Relaxed structures from a DFT study of the reaction Al(CH3)3* → Al(CH3)2* + CH3* on Rh(111) precovered with 3.0 CH3 per nm²

They can include metastable forms and reference structures, such as a clean host or a free molecule. Learned potentials proposed many of the starting structures, and made any amorphous part.

A slab (C3H9Rh64), relaxed in rev-vdW-DF2 with the first 32 atoms held:
76
Lattice="10.7803 0 0 -5.3901 9.336 0 0 0 25" pbc="T T F"
Rh 0 1.556 6
Rh 2.695 1.556 6
Rh 5.39 1.556 6
Rh 8.085 1.556 6
Rh -1.347 3.89 6
Rh 1.347 3.89 6
Rh 4.043 3.89 6
Rh 6.738 3.89 6
Rh -2.695 6.224 6
Rh 0 6.224 6
Rh 2.695 6.224 6
Rh 5.39 6.224 6
Rh -4.043 8.558 6
Rh -1.348 8.558 6
Rh 1.348 8.558 6
Rh 4.043 8.558 6
Rh 1.347 0.778 8.2
Rh 4.043 0.778 8.2
Rh 6.738 0.778 8.2
Rh 9.433 0.778 8.2
Rh 0 3.112 8.2
Rh 2.695 3.112 8.2
Rh 5.39 3.112 8.2
Rh 8.085 3.112 8.2
Rh -1.347 5.446 8.2
Rh 1.347 5.446 8.2
Rh 4.043 5.446 8.2
Rh 6.738 5.446 8.2
Rh -2.695 7.78 8.2
Rh 0 7.78 8.2
Rh 2.695 7.78 8.2
Rh 5.39 7.78 8.2
Rh 2.699 0.005 10.364
Rh 5.382 0.014 10.377
Rh 8.072 0 10.362
Rh 10.774 0.004 10.359
Rh 1.349 2.343 10.364
Rh 4.044 2.341 10.391
Rh 6.717 2.333 10.376
Rh 9.423 2.343 10.365
Rh -0.001 4.682 10.377
Rh 2.697 4.663 10.379
Rh 5.375 4.66 10.374
Rh 8.075 4.668 10.365
Rh -1.342 7.004 10.377
Rh 1.333 6.999 10.383
Rh 4.03 7.001 10.361
Rh 6.735 7 10.365
Rh -0.011 1.555 12.527
Rh 2.673 1.557 12.522
Rh 8.092 1.562 12.525
Rh -1.364 3.892 12.526
Rh 1.322 3.884 12.524
Rh 6.732 3.897 12.527
Rh -2.713 6.227 12.529
Rh 2.685 6.238 12.525
Rh 5.39 6.24 12.519
Rh -4.058 8.565 12.53
Rh -1.372 8.564 12.522
Rh 1.344 8.562 12.521
Rh 4.04 8.566 12.524
Rh 5.394 1.549 12.645
Rh 4.022 3.916 12.644
Rh -0.016 6.229 12.656
C 5.474 1.302 14.717
C 3.745 4.248 14.689
C -0.025 6.262 14.741
H 3.193 5.176 14.911
H 6.036 0.396 14.989
H 4.444 1.23 15.095
H 5.976 2.189 15.13
H 3.193 3.387 15.093
H 4.751 4.308 15.13
H 0.182 5.246 15.106
H -1.012 6.597 15.093
H 0.755 6.957 15.088
